Relaxed point defects in Sc6AuOs6Ga16 (Fm-3m)

Each is one defect in a periodic cell, named by the atoms that it adds and removes. Nearby atoms may have rearranged, and its site needn't be the most stable one. Unless it was free, the lattice is the bulk crystal's, which may come from another functional.

One interstitial He atom (Au2Ga32HeOs12Sc12), relaxed in r2SCAN with the lattice free:
59
Lattice="-6.2594 0 6.2489 6.2594 0 6.2489 0 12.4456 0" pbc="T T T"
Ga -1.704 1.759 1.794
Ga 1.673 1.759 1.794
Ga -1.689 4.45 1.802
Ga 1.659 4.45 1.802
Ga -1.689 7.963 1.802
Ga 1.659 7.963 1.802
Ga -1.704 10.653 1.794
Ga 1.673 10.653 1.794
Sc -0.015 12.429 3.118
Os -0.015 3.065 3.302
Sc -0.015 6.206 3.288
Os -0.015 9.347 3.302
Ga -1.912 1.782 4.473
Ga 1.882 1.782 4.473
Ga -1.884 4.455 4.501
Ga 1.853 4.455 4.501
Ga -1.884 7.957 4.501
Ga 1.853 7.957 4.501
Ga -1.912 10.631 4.473
Ga 1.882 10.631 4.473
Os -3.35 3.109 6.193
Os 3.319 3.109 6.193
Sc -0.015 3.202 6.193
Sc -3.298 6.206 6.192
Au -0.015 6.206 6.193
Sc 3.267 6.206 6.192
Sc -0.015 9.211 6.193
Os -3.35 9.304 6.193
Os 3.319 9.304 6.193
Sc -3.409 12.429 6.193
He -0.015 12.429 6.194
Sc 3.378 12.429 6.193
Ga -1.912 1.782 7.912
Ga 1.882 1.782 7.912
Ga -1.884 4.455 7.884
Ga 1.853 4.455 7.884
Ga -1.884 7.957 7.884
Ga 1.853 7.957 7.884
Ga -1.912 10.631 7.912
Ga 1.882 10.631 7.912
Os -0.015 3.065 9.083
Sc -0.015 6.206 9.097
Os -0.015 9.347 9.083
Os -3.145 6.206 9.317
Os 3.115 6.206 9.317
Os -3.145 12.429 9.317
Sc -0.015 12.429 9.268
Os 3.114 12.429 9.317
Ga -1.704 1.759 10.592
Ga 1.673 1.759 10.592
Ga -1.689 4.45 10.583
Ga 1.659 4.45 10.583
Ga -1.689 7.963 10.583
Ga 1.659 7.963 10.583
Ga -1.704 10.653 10.592
Ga 1.673 10.653 10.592
Sc -0.015 3.047 12.441
Sc -0.015 9.366 12.441
Au -0.015 12.429 12.442
